Relaxed crystal structures

CaAu2F12 (P-4m2), relaxed in r2SCAN+rVV10:
{"group": "P-4m2", "cell": {"a": 6.014, "c": 6.466}, "sites": [["Ca", "1a", 0, 0, 0], ["Au", "2g", 0, 0.5, 0.2391], ["F", "2g", 0, 0.5, 0.5315], ["F", "2g", 0, 0.5, 0.9435], ["F", "8l", 0.2066, 0.2579, 0.2282]]}

NaCaYF6 (P3), relaxed in r2SCAN+rVV10:
{"group": "P3", "cell": {"a": 5.929, "c": 3.53}, "sites": [["Na", "1a", 0, 0, 0.05], ["Y", "1b", "1/3", "2/3", 0.3364], ["Ca", "1c", "2/3", "1/3", 0.8248], ["F", "3d", 0.3827, 0.3098, 0.3288], ["F", "3d", 0.6019, 0.6944, 0.8337]]}

CaHg2F6 (P-62m), relaxed in r2SCAN+rVV10:
{"group": "P-62m", "cell": {"a": 6.052, "c": 3.504}, "sites": [["Ca", "1a", 0, 0, 0], ["Hg", "2d", "1/3", "2/3", 0.5], ["F", "3f", 0.4004, 0, 0], ["F", "3g", 0.7451, 0, 0.5]]}

HgF2 (P-62m), relaxed in r2SCAN+rVV10:
{"group": "P-62m", "cell": {"a": 6.091, "c": 3.529}, "sites": [["Hg", "1a", 0, 0, 0], ["Hg", "2d", "1/3", "2/3", 0.5], ["F", "3f", 0.4085, 0, 0], ["F", "3g", 0.7406, 0, 0.5]]}

CaHg6F8 (R-3m), relaxed in r2SCAN+rVV10:
{"group": "R-3m", "cell": {"a": 4.016, "c": 59.932}, "sites": [["Ca", "3a", 0, 0, 0], ["Hg", "6c", 0, 0, 0.2822], ["Hg", "6c", 0, 0, 0.2397], ["Hg", "6c", 0, 0, 0.4788], ["F", "6c", 0, 0, 0.3208], ["F", "6c", 0, 0, 0.0373], ["F", "6c", 0, 0, 0.4419], ["F", "6c", 0, 0, 0.2028]]}

CaPbF6 (R-3), relaxed in r2SCAN+rVV10:
{"group": "R-3", "cell": {"a": 5.234, "c": 15.671}, "sites": [["Pb", "3a", 0, 0, 0], ["Ca", "3b", 0, 0, 0.5], ["F", "18f", 0.3163, 0.3187, 0.0788]]}

CaPbF6 (P42/m), relaxed in r2SCAN+rVV10:
{"group": "P4_2/m", "cell": {"a": 5.156, "c": 7.715}, "sites": [["Pb", "2e", 0, 0, 0.25], ["Ca", "2b", 0.5, 0.5, 0], ["F", "4j", 0.2026, 0.1382, 0], ["F", "8k", 0.3228, 0.2168, 0.3153]]}

CaHg4F10 (R-3m), relaxed in r2SCAN+rVV10:
{"group": "R-3m", "cell": {"a": 3.881, "c": 47.909}, "sites": [["Ca", "3a", 0, 0, 0], ["Hg", "6c", 0, 0, 0.2002], ["Hg", "6c", 0, 0, 0.3993], ["F", "6c", 0, 0, 0.0487], ["F", "6c", 0, 0, 0.15], ["F", "6c", 0, 0, 0.2505], ["F", "6c", 0, 0, 0.3491], ["F", "6c", 0, 0, 0.4495]]}
